Relaxed point defects in Ag7Cr4O16 (R-3m)

Each is one defect in a periodic cell, named by the atoms that it adds and removes. Nearby atoms may have rearranged, and its site needn't be the most stable one. Unless it was free, the lattice is the bulk crystal's, which may come from another functional.

One Ag vacancy (Ag20Cr12O48), relaxed in r2SCAN:
80
Lattice="-3.1544 -1.8212 -10.2986 -12.6177 -7.2848 -10.2986 -6.3089 7.2848 -20.5972" pbc="T T T"
Ag -18.923 -1.779 -33.375
O -17.111 -0.98 -32.167
O -18.967 -3.619 -31.848
O -15.772 -1.774 -29.944
O -17.628 -4.388 -29.631
O -14.369 1.074 -29.574
Ag -17.388 -0.893 -28.416
Ag -14.151 -0.883 -28.415
Ag -12.616 1.844 -28.297
O -10.793 2.572 -27.051
O -17.55 -2.868 -27.029
O -15.772 0.242 -26.985
O -12.605 -0.016 -26.655
Ag -15.773 -1.819 -25.747
Cr -15.784 -5.444 -25.011
Cr -12.606 -0.02 -25.011
O -9.455 1.802 -24.838
O -15.787 -3.862 -24.462
O -13.977 -0.805 -24.464
O -11.238 -0.814 -24.462
O -8.096 4.674 -24.508
O -12.603 1.527 -24.442
Ag -11.061 2.742 -23.196
Ag -14.16 -2.75 -23.05
Ag -9.461 0.039 -23.05
Ag -7.932 2.707 -23.078
O -15.713 -7.043 -21.869
O -14.376 -4.708 -21.87
O -12.621 -1.498 -21.862
O -11.265 0.831 -21.87
O -9.518 3.875 -21.919
Cr -15.722 -5.489 -21.307
Cr -12.615 0.056 -21.307
Cr -9.466 -1.877 -19.887
Cr -6.359 3.668 -19.887
O -12.563 -5.697 -19.276
O -10.816 -2.652 -19.324
O -9.46 -0.324 -19.333
O -7.705 2.886 -19.324
O -6.368 5.222 -19.326
Ag -14.149 -4.528 -18.116
Ag -12.62 -1.86 -18.144
Ag -7.921 0.928 -18.144
Ag -11.02 -4.563 -17.999
O -9.478 -3.348 -16.753
O -13.985 -6.495 -16.687
O -11.28 -6.513 -16.709
O -10.843 -1.008 -16.733
O -8.104 -1.016 -16.73
O -6.294 2.041 -16.733
O -12.626 -3.623 -16.357
Cr -9.475 -1.801 -16.183
Cr -6.297 3.622 -16.183
Cr -12.62 -7.286 -16.141
Ag -6.308 -0.002 -15.448
O -12.618 -7.285 -14.492
O -9.476 -1.805 -14.539
O -6.309 -2.063 -14.209
O -4.531 1.047 -14.166
O -11.288 -4.394 -14.143
Ag -11.007 -6.355 -12.872
Ag -9.465 -3.665 -12.897
Ag -7.93 -0.938 -12.779
Ag -4.693 -0.928 -12.778
O -7.712 -2.896 -11.62
O -5.016 -2.896 -11.611
O -4.453 2.567 -11.563
O -6.309 -0.047 -11.251
O -9.423 -5.441 -11.196
Cr -6.36 -3.672 -11.049
Cr -9.412 -5.434 -9.548
O -6.349 -3.665 -9.401
O -3.114 1.798 -9.346
O -10.756 -6.21 -8.986
O -4.97 -0.841 -9.027
Ag -3.158 -0.042 -7.819
Ag -4.766 -2.751 -7.726
O -3.154 -1.821 -6.105
Cr -3.152 -1.82 -4.456
O -4.492 -2.593 -3.888
